Relaxed point defects in Li2ZnSnTe4 (I-4)

Each is one defect in a periodic cell, named by the atoms that it adds and removes. Nearby atoms may have rearranged, and its site needn't be the most stable one. Unless it was free, the lattice is the bulk crystal's, which may come from another functional.

One interstitial H atom (HLi12Sn6Te24Zn6, charge +1), loosely relaxed in r2SCAN+rVV10:
49
Lattice="-9.5757 3.1919 -6.0708 -3.1919 9.5757 6.0708 3.1919 9.5757 -6.0708" pbc="T T T"
Zn -6.387 9.549 -9.103
Te -1.581 11.042 -7.671
Te -7.989 11.114 -7.696
Te -4.849 8.004 -7.646
Te -5.053 14.425 -7.638
Te -8.028 17.559 -7.634
H -4.897 15.575 -6.427
Sn -6.424 6.36 -6.075
Li -3.201 9.514 -6.048
Sn -6.543 12.644 -5.942
Te -4.756 4.83 -4.488
Te -1.594 7.935 -4.486
Te -8.016 7.972 -4.47
Te -4.755 11.178 -4.475
Te 1.624 11.18 -4.508
Te -1.631 14.252 -4.499
Te -4.781 17.542 -4.537
Te -8.065 14.337 -4.416
Te -8.02 20.73 -4.424
Zn -9.746 6.532 -3.156
Zn -3.166 6.381 -3.072
Zn -3.182 19.098 -3.063
Li -6.279 3.189 -3.006
Li -6.418 9.609 -2.996
Li -0.018 9.599 -3.027
Zn -9.655 12.764 -2.998
Zn -3.223 12.758 -3.012
Li -6.392 15.959 -2.998
Te -4.715 7.983 -1.671
Te -1.646 4.802 -1.617
Te -8.047 11.241 -1.577
Te -1.629 11.229 -1.59
Te -11.213 14.318 -1.576
Te -4.771 14.315 -1.587
Te -1.624 17.565 -1.616
Sn -3.2 3.137 -0.059
Li -0.028 6.352 -0.016
Sn -9.606 9.608 -0.003
Sn -3.182 9.582 -0.012
Li -0.016 12.749 0.019
Li -6.388 12.768 0.014
Sn -3.178 15.936 -0.014
Li -0.015 19.1 0.004
Li -6.092 6.505 0.075
Te -1.558 8.002 1.567
Te -4.851 11.108 1.572
Te -1.557 14.382 1.596
Li -3.221 6.384 2.971
Li -3.22 12.754 3.003

One interstitial H atom (HLi24Sn12Te48Zn12, charge -1), relaxed in r2SCAN+rVV10:
97
Lattice="-9.5757 -9.5757 -6.0708 9.5757 -9.5757 -6.0708 6.3838 -6.3838 12.1417" pbc="T T T"
Te -1.578 -17.512 -10.556
Zn -0.021 -15.952 -9.108
Te 1.528 -17.574 -7.709
Te -1.579 -14.405 -7.657
Te 4.878 -14.449 -7.687
Li 3.057 -15.875 -6.214
Sn -0.059 -12.72 -6.054
Li 3.22 -9.612 -6.084
Sn 6.383 -12.814 -6.046
Li -3.24 -9.568 -6.039
Li 9.56 -9.617 -6.021
Te 1.638 -20.707 -4.473
Te -4.734 -14.389 -4.49
Te 8.009 -14.396 -4.453
Te 1.598 -14.303 -4.511
Te 4.751 -11.239 -4.466
Te 1.681 -7.983 -4.494
Te -1.698 -11.194 -4.448
Te -4.761 -7.993 -4.377
Te 4.287 -17.157 -4.132
H 3.245 -16.116 -3.265
Li 0.009 -9.581 -3.06
Li 0.055 -16.016 -3.03
Zn -3.23 -12.798 -2.993
Zn 3.188 -12.796 -3.019
Zn 9.569 -12.829 -3.021
Li -6.351 -9.711 -2.956
Li 6.387 -9.598 -3.047
Zn 3.198 -6.423 -3.006
Zn 3.011 -19.094 -2.895
Li 6.351 -15.893 -2.877
Zn -3.081 -6.523 -2.939
Te 4.711 -20.689 -1.636
Te 8.039 -17.664 -1.634
Te -1.619 -14.396 -1.62
Te 1.635 -11.215 -1.599
Te 8.001 -11.239 -1.594
Te 4.769 -7.988 -1.579
Te 1.62 -4.875 -1.569
Te -4.688 -11.261 -1.527
Te -1.579 -8.078 -1.535
Te 4.718 -14.228 -1.412
Te 1.446 -17.647 -1.341
Li 0.04 -12.842 -0.055
Li 6.375 -19.173 -0.031
Sn 9.571 -16.024 -0.014
Li -6.354 -12.752 -0.004
Sn 3.185 -9.598 0.026
Sn 9.552 -9.594 0.009
Li -0.02 -6.474 -0.009
Li 6.39 -6.409 -0.009
Sn 3.189 -3.24 0.023
Sn 3.142 -15.966 0.08
Li 6.403 -12.716 0.09
Sn -3.31 -9.499 0.274
Te -1.448 -11.274 1.539
Te 7.925 -20.778 1.599
Te 4.835 -17.55 1.592
Te 11.2 -17.541 1.637
Te 7.944 -14.436 1.573
Te 1.551 -8.065 1.639
Te 7.935 -8.022 1.612
Te 1.543 -1.68 1.609
Te -1.629 -17.514 1.697
Te 1.515 -14.387 1.66
Te 4.817 -11.138 1.654
Li 3.186 -19.153 3.046
Zn 6.387 -15.981 3.036
Zn 12.784 -15.966 3.043
Li -3.111 -12.751 3.047
Li 9.574 -12.789 3.007
Zn 0.018 -9.744 3.015
Li 9.582 -19.198 3.07
Zn -0.031 -15.956 3.099
Li 3.185 -12.78 3.087
Zn 6.376 -9.569 3.083
Li 3.201 -6.41 3.052
Te 1.546 -17.541 4.5
Te 7.95 -17.531 4.482
Te 4.82 -14.439 4.496
Te 11.199 -14.413 4.473
Te 7.953 -11.16 4.489
Te 4.807 -8.041 4.542
Te 1.574 -4.777 4.512
Te -1.578 -14.422 4.574
Te 1.603 -11.16 4.582
Sn 0.024 -12.804 6.145
Sn 6.395 -12.805 6.088
Sn 12.755 -12.758 6.053
Sn 6.38 -6.38 6.101
Li 3.215 -9.603 6.16
Li 9.427 -9.651 6.251
Te 4.755 -11.274 7.694
Te 11.131 -11.232 7.699
Te 4.756 -4.807 7.697
Li 6.343 -9.635 9.153
Te 4.745 -7.965 10.58
